Relaxed structures from a DFT study of the gas-phase ligand exchange SiBr4 + Zn(C2H5)2 → SiBr3CH2CH3 + Zn(C2H5)Br

They can include metastable forms and fragments. Learned potentials proposed many of the starting structures.

A free molecule (3 Br, 2 C, 5 H and 1 Si atoms, singlet), relaxed in ωB97X-D3(BJ):
11
pbc="F F F"
C -0.365 -1.415 0.225
H -0.331 -1.7 -0.837
H 0.598 -1.698 0.678
H -1.153 -2.012 0.709
C -0.636 0.084 0.389
H -1.605 0.368 -0.055
H -0.681 0.371 1.454
Si 0.643 1.164 -0.395
Br 0.142 3.281 -0.096
Br 0.766 0.774 -2.555
Br 2.621 0.783 0.484
